Relaxed structures: Fm-3m PbTe(110) on F-43m CdTe(110)

1 cell of PbTe(110) on 1 of CdTe(110), with [1-10] along [1-10]; the film is strained by +0.3% and +0.3% in the plane and −0.1% along its normal. The learned potential PET-MAD placed the film on the substrate, for up to three pairs of terminations. DFT then relaxed up to 6 Å on each side of the interface, with the rest of the substrate held and the rest of the film rigid, and the same atoms of each slab alone.

The interface (10 Cd, 10 Pb and 20 Te atoms), relaxed in r2SCAN+rVV10:
40
Lattice="4.6152 0 0 0 6.5269 0 0 0 57.6" pbc="T T F"
Te 4.613 5.041 6.74
Cd 2.304 3.733 7.546
Cd 4.614 6.459 9.16
Te 2.305 1.579 9.288
Cd 2.308 3.264 11.55
Te 0 4.895 11.55
Cd 0 0 13.858
Te 2.308 1.632 13.858
Cd 2.308 3.264 16.166
Te 0 4.895 16.166
Cd 0 0 18.473
Te 2.308 1.632 18.473
Cd 2.308 3.264 20.781
Te 0 4.895 20.781
Cd 0 0 23.088
Te 2.308 1.632 23.088
Te 0 4.831 25.338
Cd 2.308 3.203 25.445
Cd 4.611 6.488 27.563
Te 2.304 1.672 27.78
Te 4.61 5.348 30.185
Pb 4.608 2.256 30.266
Te 2.302 2.144 32.42
Pb 2.303 5.471 32.379
Pb 4.61 2.146 34.752
Te 4.61 5.409 34.752
Te 2.302 2.146 37.05
Pb 2.302 5.409 37.05
Pb 4.61 2.146 39.348
Te 4.61 5.409 39.348
Te 2.302 2.146 41.645
Pb 2.302 5.409 41.645
Pb 4.61 2.146 43.943
Te 4.61 5.409 43.943
Te 2.302 2.146 46.24
Pb 2.302 5.409 46.24
Te 4.607 5.383 48.648
Pb 4.61 2.144 48.765
Pb 2.301 5.577 50.695
Te 2.3 2.064 50.868

The strained slab of Fm-3m PbTe(110) alone (10 Pb and 10 Te atoms), relaxed in r2SCAN+rVV10:
20
Lattice="4.6152 0 0 0 6.5269 0 0 0 34.56" pbc="T T F"
Te 4.606 5.335 6.906
Pb 4.607 2.32 7.073
Pb 2.302 5.402 9.01
Te 2.297 2.114 9.12
Pb 4.608 2.144 11.538
Te 4.608 5.408 11.538
Te 2.3 2.144 13.836
Pb 2.3 5.408 13.836
Pb 4.608 2.144 16.134
Te 4.608 5.408 16.134
Te 2.3 2.144 18.431
Pb 2.3 5.408 18.431
Pb 4.608 2.144 20.729
Te 4.608 5.408 20.729
Te 2.3 2.144 23.026
Pb 2.3 5.408 23.026
Te 4.605 5.381 25.434
Pb 4.608 2.143 25.551
Pb 2.3 5.576 27.481
Te 2.298 2.063 27.654
